Relaxed structures from a DFT study of Si on Ga's site next to Zn on Ga's site in InGaZnO4 (P2/m)

They can include metastable forms and reference structures, such as a clean host or a free molecule. Learned potentials proposed many of the starting structures, and made any amorphous part.

A periodic cell (Ga22In24O96SiZn25, charge +1, net moment 1 μB), relaxed in HSEsol:
168
Lattice="-9.4319 3.2695 -8.5301 -1.9852 -9.8084 8.5301 -7.6937 6.5389 8.5301" pbc="T T T"
O -8.561 3.265 -5.253
O -11.33 4.891 -5.305
In -7.572 1.628 -4.267
In -10.408 -0.035 -4.166
In -10.403 3.292 -4.18
O -6.6 -0.007 -3.272
O -12.308 3.246 -3.245
O -9.476 -1.677 -3.124
O -9.481 1.628 -3.129
Zn -12.349 -0.014 -1.265
Zn -6.613 -0.026 -1.299
Zn -12.357 3.27 -1.273
Zn -6.63 3.264 -1.289
Zn -12.36 6.545 -1.277
Ga -9.477 -1.652 -1.196
Ga -9.469 1.625 -1.192
Ga -3.761 1.604 -1.154
Ga -9.472 4.913 -1.19
Ga -15.218 8.168 -1.211
O -10.409 -3.286 -0.97
O -4.648 -0.094 -0.992
O -10.386 -0.015 -1.033
O -10.384 3.267 -1.023
O -7.643 -1.651 -0.911
O -13.372 1.625 -0.923
O -7.627 1.612 -0.91
O -13.383 4.907 -0.904
O -3.866 1.614 0.849
O -9.477 -4.944 0.944
O -9.454 -1.629 0.919
O -9.457 1.62 0.903
O -15.22 4.92 0.916
O -9.47 4.909 0.907
O -15.183 8.157 0.931
O -6.712 -3.276 1.042
O -12.443 0.027 1.013
O -6.698 -0.029 1.024
O -12.454 3.277 1.019
O -6.73 3.266 1.022
O -12.451 6.544 1.022
O -12.414 -3.197 1.062
O -3.509 -1.659 1.125
O -1.086 -0.348 1.093
Ga -7.631 -4.913 1.234
Ga -7.618 -1.641 1.228
Ga -7.608 1.615 1.203
Ga -13.362 1.652 1.22
Ga -13.375 4.915 1.201
Zn -10.519 -6.585 1.305
Zn -10.41 -3.277 1.306
Zn -4.741 -3.248 1.298
Ga -13.392 -1.555 1.262
Zn -10.479 -0.001 1.307
Zn -4.732 -0.043 1.301
Zn -10.478 3.264 1.268
Zn -16.222 6.556 1.308
Si -1.923 -1.684 1.51
O -13.36 1.612 3.148
O -7.628 1.613 3.128
O -13.382 4.904 3.123
O -7.631 4.904 3.13
O -7.633 -4.915 3.165
O -1.913 -1.663 3.182
O -13.345 -1.642 3.16
O -7.648 -1.639 3.158
O -10.522 3.253 3.227
O -10.525 6.546 3.245
O -13.354 8.188 3.155
O -10.549 -3.27 3.252
O -4.808 -3.255 3.274
O -10.54 -0.009 3.269
O -4.799 -0.019 3.28
O -16.227 3.258 3.279
O -4.795 3.267 3.273
O -16.264 6.528 3.279
In -9.553 1.629 4.227
In -12.42 3.254 4.193
In -6.692 3.262 4.229
In -9.55 4.899 4.22
In -12.42 6.546 4.219
In -6.695 -6.55 4.325
In -9.55 -4.912 4.256
In -3.849 -4.903 4.253
In -12.413 -3.275 4.316
In -6.705 -3.275 4.265
In -15.273 -1.64 4.296
In -9.557 -1.632 4.271
In -3.88 -1.642 4.331
In -12.405 0.004 4.304
In -6.703 0.002 4.264
In -15.267 1.628 4.29
In -3.835 1.628 4.271
In -15.258 4.893 4.27
O -8.578 3.253 5.197
O -8.599 -6.545 5.268
O -2.875 -6.536 5.262
O -14.305 -3.268 5.288
O -8.6 -3.272 5.256
O -2.886 -3.279 5.29
O -14.293 -0.007 5.279
O -8.597 0.012 5.263
O -14.274 3.258 5.266
O -11.504 4.885 5.264
O -5.755 -8.211 5.416
O -11.432 -4.89 5.415
O -5.734 -4.892 5.393
O -11.462 -1.636 5.389
O -5.785 -1.635 5.39
O -17.189 1.625 5.398
O -5.761 1.64 5.381
O -11.454 1.662 5.392
Zn -8.642 3.29 7.144
Ga -11.442 4.883 7.134
Zn -2.911 -6.585 7.195
Zn -8.624 -3.26 7.23
Zn -8.634 0.025 7.231
Zn -14.321 3.263 7.234
Zn -8.653 6.49 7.199
Ga -5.76 -4.916 7.323
Ga -11.467 -1.622 7.325
Ga -5.778 -1.634 7.321
Zn -14.336 0.002 7.253
Ga -17.191 1.613 7.323
Ga -5.787 1.641 7.309
Ga -11.459 1.655 7.321
O -9.664 4.876 7.417
O -6.654 -6.541 7.465
O -12.376 -3.259 7.511
O -6.663 -3.278 7.503
O -18.122 -0.009 7.549
O -12.366 0.022 7.493
O -6.68 0.003 7.509
O -6.717 3.27 7.544
O -3.876 -8.202 7.643
O -9.618 -4.901 7.631
O -15.368 -1.628 7.617
O -9.628 -1.616 7.62
O -15.356 1.642 7.63
O -12.347 3.312 7.574
O -3.901 -4.964 7.675
O -9.618 1.682 7.678
O -5.77 -4.894 9.448
O -11.46 -1.62 9.439
O -5.762 -1.63 9.446
O -14.423 -0.004 9.546
O -11.474 1.63 9.466
O -8.723 -3.251 9.558
O -8.729 0.033 9.578
Ga -9.613 -4.901 9.735
O -8.854 3.43 9.662
Zn -3.964 -8.325 9.792
Zn -6.757 -6.556 9.834
Zn -12.47 -3.262 9.813
Zn -6.779 -3.258 9.843
Ga -15.337 -1.631 9.754
Ga -9.626 -1.616 9.75
Zn -6.77 0.005 9.838
Ga -9.65 1.659 9.765
Zn -12.477 -0.003 9.853
O -9.631 -1.626 11.679
O -9.619 1.656 11.693
O -6.795 -3.274 11.813
O -12.519 -0.006 11.821
In -8.689 -3.274 12.783
In -11.549 -1.645 12.8
In -8.685 -0.014 12.781
O -10.57 -3.275 13.759
O -7.765 -4.912 13.921

A periodic cell (Ga22In24O96SiZn25), relaxed in HSEsol:
168
Lattice="-9.4319 3.2695 -8.5301 -1.9852 -9.8084 8.5301 -7.6937 6.5389 8.5301" pbc="T T T"
O -8.562 3.271 -5.256
O -11.345 4.873 -5.291
In -7.576 1.635 -4.274
In -10.407 -0.028 -4.184
In -10.408 3.299 -4.183
O -6.604 -0.002 -3.28
O -12.315 3.239 -3.236
O -9.463 -1.654 -3.135
O -9.481 1.635 -3.134
Zn -12.351 -0.007 -1.275
Zn -6.615 -0.024 -1.306
Zn -12.357 3.269 -1.27
Zn -6.629 3.266 -1.292
Zn -12.355 6.547 -1.288
Ga -9.475 -1.653 -1.196
Ga -9.47 1.623 -1.196
Ga -3.767 1.603 -1.161
Ga -9.475 4.915 -1.194
Ga -15.216 8.174 -1.217
O -10.375 -3.281 -1.037
O -4.658 -0.096 -0.995
O -10.382 -0.012 -1.039
O -10.382 3.266 -1.016
O -7.638 -1.645 -0.914
O -13.373 1.632 -0.912
O -7.628 1.614 -0.912
O -13.38 4.91 -0.899
O -3.852 1.619 0.844
O -9.49 -4.927 0.933
O -9.459 -1.64 0.916
O -9.456 1.614 0.907
O -15.221 4.92 0.917
O -9.471 4.907 0.914
O -15.187 8.168 0.924
O -6.712 -3.271 1.045
O -12.4 -3.215 0.983
O -12.442 0.002 1.017
O -6.697 -0.028 1.029
O -12.455 3.269 1.023
O -6.728 3.264 1.023
O -12.452 6.544 1.029
O -3.511 -1.654 1.12
O -1.088 -0.328 1.077
Ga -7.647 -4.905 1.228
Ga -13.336 -1.647 1.231
Ga -7.627 -1.64 1.229
Ga -13.356 1.627 1.216
Ga -7.608 1.613 1.205
Ga -13.374 4.91 1.199
Zn -10.527 -6.567 1.301
Zn -10.493 -3.272 1.311
Zn -4.74 -3.246 1.303
Zn -10.484 -0.015 1.305
Zn -4.721 -0.028 1.299
Zn -10.478 3.259 1.267
Zn -16.223 6.564 1.298
Si -1.921 -1.664 1.497
O -13.358 1.614 3.148
O -7.628 1.612 3.132
O -13.383 4.902 3.121
O -7.628 4.898 3.128
O -13.363 8.19 3.145
O -7.643 -4.913 3.155
O -13.351 -1.629 3.169
O -7.646 -1.633 3.16
O -1.909 -1.65 3.17
O -10.521 3.253 3.229
O -10.517 -3.266 3.284
O -4.804 -3.26 3.276
O -10.534 -0.009 3.273
O -4.803 -0.018 3.279
O -16.238 3.261 3.285
O -4.797 3.262 3.271
O -16.261 6.536 3.266
O -10.519 6.555 3.251
In -9.553 1.627 4.229
In -12.42 3.252 4.194
In -6.687 3.262 4.228
In -9.549 4.9 4.215
In -12.422 6.549 4.21
In -6.703 -6.546 4.311
In -9.552 -4.903 4.263
In -3.849 -4.907 4.294
In -12.412 -3.273 4.264
In -6.707 -3.274 4.255
In -15.261 -1.639 4.279
In -9.556 -1.636 4.284
In -3.879 -1.639 4.322
In -12.409 -0.004 4.295
In -6.701 0.001 4.268
In -15.268 1.627 4.282
In -3.828 1.627 4.27
In -15.262 4.896 4.265
O -8.576 3.251 5.195
O -8.606 -6.543 5.264
O -2.875 -6.532 5.29
O -14.299 -3.266 5.284
O -8.583 -3.27 5.271
O -2.874 -3.258 5.274
O -14.297 0.001 5.281
O -8.594 0.014 5.271
O -14.276 3.261 5.264
O -11.506 4.886 5.262
O -5.785 -8.211 5.4
O -11.439 -4.886 5.419
O -5.767 -4.888 5.373
O -11.468 -1.636 5.394
O -5.782 -1.636 5.394
O -17.175 1.611 5.39
O -5.759 1.639 5.385
O -11.455 1.66 5.393
Zn -8.641 3.286 7.141
Ga -11.446 4.885 7.134
Zn -8.626 -3.257 7.237
Zn -8.635 0.024 7.241
Zn -14.323 3.266 7.233
Zn -8.656 6.486 7.204
Zn -2.929 -6.564 7.305
Ga -5.764 -4.906 7.311
Ga -11.469 -1.621 7.323
Ga -5.777 -1.635 7.325
Zn -14.335 0.006 7.251
Ga -17.191 1.622 7.323
Ga -5.785 1.64 7.311
Ga -11.46 1.655 7.323
O -9.667 4.865 7.416
O -6.66 -6.537 7.456
O -12.378 -3.258 7.529
O -6.672 -3.27 7.52
O -18.118 -0.007 7.537
O -12.367 0.023 7.497
O -6.678 0.003 7.51
O -6.715 3.272 7.543
O -3.907 -8.233 7.564
O -9.621 -4.901 7.635
O -3.939 -4.896 7.582
O -15.365 -1.629 7.62
O -9.632 -1.616 7.623
O -15.351 1.643 7.633
O -12.35 3.313 7.571
O -9.618 1.682 7.678
O -5.743 -4.91 9.448
O -11.458 -1.614 9.443
O -5.761 -1.628 9.453
O -14.426 0.001 9.548
O -11.474 1.633 9.462
O -8.721 -3.251 9.566
O -8.73 0.035 9.573
Ga -9.612 -4.903 9.734
Ga -15.34 -1.628 9.746
O -8.856 3.439 9.659
Zn -3.918 -8.212 9.77
Zn -6.745 -6.554 9.827
Zn -12.467 -3.257 9.818
Zn -6.756 -3.28 9.831
Ga -9.625 -1.615 9.766
Zn -6.771 0.002 9.847
Ga -9.651 1.663 9.775
Zn -12.477 0 9.866
O -9.631 -1.621 11.689
O -9.62 1.655 11.696
O -6.793 -3.278 11.803
O -12.514 -0.005 11.829
In -8.684 -3.275 12.777
In -11.548 -1.636 12.845
In -8.692 -0.012 12.822
O -10.561 -3.291 13.754
O -7.757 -4.916 13.917
